Relaxed crystal structures

LiZrPtIn (F-43m), relaxed in r2SCAN+rVV10:
{"group": "F-43m", "cell": {"a": 6.487}, "sites": [["Zr", "4a", 0, 0, 0], ["In", "4b", 0.5, 0.5, 0.5], ["Pt", "4c", 0.25, 0.25, 0.25], ["Li", "4d", 0.75, 0.75, 0.75]]}

Li3Zr4Pt4In3Sn (R3m), relaxed in r2SCAN+rVV10:
{"group": "R3m", "cell": {"a": 9.136, "c": 11.178}, "sites": [["Sn", "3a", 0, 0, 0], ["In", "9b", 0.1667, 0.8333, 0.3344], ["Zr", "3a", 0, 0, 0.5101], ["Zr", "9b", 0.8281, 0.1719, 0.1646], ["Pt", "3a", 0, 0, 0.2479], ["Pt", "9b", 0.1676, 0.8324, 0.5848], ["Li", "9b", 0.8346, 0.1654, 0.4179]]}

Li3Ti4Pt4In3Sn (R3m), relaxed in r2SCAN+rVV10:
{"group": "R3m", "cell": {"a": 8.878, "c": 10.863}, "sites": [["Sn", "3a", 0, 0, 0], ["In", "9b", 0.1683, 0.8317, 0.3377], ["Ti", "3a", 0, 0, 0.5123], ["Ti", "9b", 0.8286, 0.1714, 0.1673], ["Pt", "3a", 0, 0, 0.25], ["Pt", "9b", 0.1678, 0.8322, 0.5876], ["Li", "9b", 0.8347, 0.1653, 0.4204]]}

Li3Ti4Ni4In3Sn (R3m), relaxed in r2SCAN+rVV10:
{"group": "R3m", "cell": {"a": 8.556, "c": 10.471}, "sites": [["Sn", "3a", 0, 0, 0], ["In", "9b", 0.1671, 0.8329, 0.336], ["Ti", "3a", 0, 0, 0.5152], ["Ti", "9b", 0.8263, 0.1737, 0.1646], ["Ni", "3a", 0, 0, 0.2477], ["Ni", "9b", 0.1681, 0.8319, 0.5865], ["Li", "9b", 0.8344, 0.1656, 0.419]]}

Li3Ti3VPt4In4 (R3m), relaxed in r2SCAN+rVV10:
{"group": "R3m", "cell": {"a": 8.847, "c": 10.879}, "sites": [["In", "3a", 0, 0, 0], ["In", "9b", 0.1688, 0.8312, 0.3354], ["V", "3a", 0, 0, 0.5093], ["Ti", "9b", 0.8281, 0.1719, 0.1654], ["Pt", "3a", 0, 0, 0.2515], ["Pt", "9b", 0.1665, 0.8335, 0.5839], ["Li", "9b", 0.8359, 0.1641, 0.4189]]}

Li3Ti4Pd2Pt2In3Sn (Cm), relaxed in r2SCAN+rVV10:
{"group": "Cm", "cell": {"a": 8.85, "b": 8.865, "c": 6.288, "beta": 90.05}, "sites": [["Sn", "2a", 0, 0, 0], ["In", "2a", 0.5075, 0, 0], ["In", "4b", 0.2541, 0.2532, 0.5164], ["Ti", "2a", 0.5118, 0, 0.512], ["Ti", "2a", 0.9973, 0, 0.5113], ["Ti", "4b", 0.2537, 0.2562, 1.0053], ["Pt", "2a", 0.2511, 0, 0.2555], ["Pt", "2a", 0.7557, 0, 0.2573], ["Pd", "4b", 0.5042, 0.2519, 0.7606], ["Li", "2a", 0.2558, 0, 0.7559], ["Li", "4b", 0.5036, 0.2482, 0.2598]]}

Li2MgTi4Pt4In4 (P-42m), relaxed in r2SCAN:
{"group": "P-42m", "cell": {"a": 6.362, "c": 6.285}, "sites": [["Mg", "1d", 0.5, 0.5, 0], ["Li", "2f", 0.5, 0, 0.5], ["Pt", "1b", 0.5, 0.5, 0.5], ["Pt", "1c", 0, 0, 0.5], ["Pt", "2e", 0.5, 0, 0], ["Ti", "4n", 0.2372, 0.2372, 0.2444], ["In", "4n", 0.7566, 0.7566, 0.7486]]}

Li3Ti4NiPt3In3Sn (Cm), relaxed in r2SCAN+rVV10:
{"group": "Cm", "cell": {"a": 8.823, "b": 8.827, "c": 6.179, "beta": 90.1}, "sites": [["Sn", "2a", 0.994, 0, 0.006], ["In", "2a", 0.5162, 0, 0.0076], ["In", "4b", 0.255, 0.2612, 0.4986], ["Ti", "2a", 0.5146, 0, 0.5091], ["Ti", "2a", 0.9961, 0, 0.5062], ["Ti", "4b", 0.255, 0.259, 0.9981], ["Pt", "2a", 0.2524, 0, 0.2502], ["Ni", "2a", 0.7589, 0, 0.2497], ["Pt", "4b", 0.5053, 0.2514, 0.7545], ["Li", "2a", 0.2566, 0, 0.7506], ["Li", "4b", 0.5045, 0.248, 0.2547]]}

Li3Ti4PdPt3In3Sn (Cm), relaxed in r2SCAN+rVV10:
{"group": "Cm", "cell": {"a": 8.88, "b": 8.881, "c": 6.261, "beta": 90.09}, "sites": [["Sn", "2a", 0, 0, 0], ["In", "2a", 0.5111, 0, 0.0014], ["In", "4b", 0.2559, 0.2554, 0.5021], ["Ti", "2a", 0.5122, 0, 0.5118], ["Ti", "2a", 1.0006, 0, 0.5093], ["Ti", "4b", 0.2556, 0.2551, 0.9926], ["Pt", "2a", 0.2527, 0, 0.2483], ["Pd", "2a", 0.7582, 0, 0.2496], ["Pt", "4b", 0.5062, 0.2515, 0.7532], ["Li", "2a", 0.2574, 0, 0.7493], ["Li", "4b", 0.5055, 0.2479, 0.2533]]}

Li3Ti4PdPt3In3Sn (R3m), relaxed in r2SCAN+rVV10:
{"group": "R3m", "cell": {"a": 8.882, "c": 10.878}, "sites": [["Sn", "3a", 0, 0, 0], ["In", "9b", 0.1655, 0.8345, 0.3327], ["Ti", "3a", 0, 0, 0.5137], ["Ti", "9b", 0.8256, 0.1744, 0.1619], ["Pd", "3a", 0, 0, 0.2457], ["Pt", "9b", 0.1676, 0.8324, 0.5837], ["Li", "9b", 0.8347, 0.1653, 0.4168]]}

Li3Ti4PdPt3In3Sn (R3m), relaxed in r2SCAN+rVV10:
{"group": "R3m", "cell": {"a": 4.441, "c": 43.333}, "sites": [["Sn", "3a", 0, 0, 0], ["Pt", "3a", 0, 0, 0.0617], ["Ti", "3a", 0, 0, 0.1232], ["Li", "3a", 0, 0, 0.1861], ["In", "3a", 0, 0, 0.2494], ["Pd", "3a", 0, 0, 0.3115], ["Ti", "3a", 0, 0, 0.3731], ["Li", "3a", 0, 0, 0.4358], ["In", "3a", 0, 0, 0.4988], ["Pt", "3a", 0, 0, 0.562], ["Ti", "3a", 0, 0, 0.6257], ["In", "3a", 0, 0, 0.7469], ["Pt", "3a", 0, 0, 0.8109], ["Ti", "3a", 0, 0, 0.8738], ["Li", "3a", 0, 0, 0.9362]]}
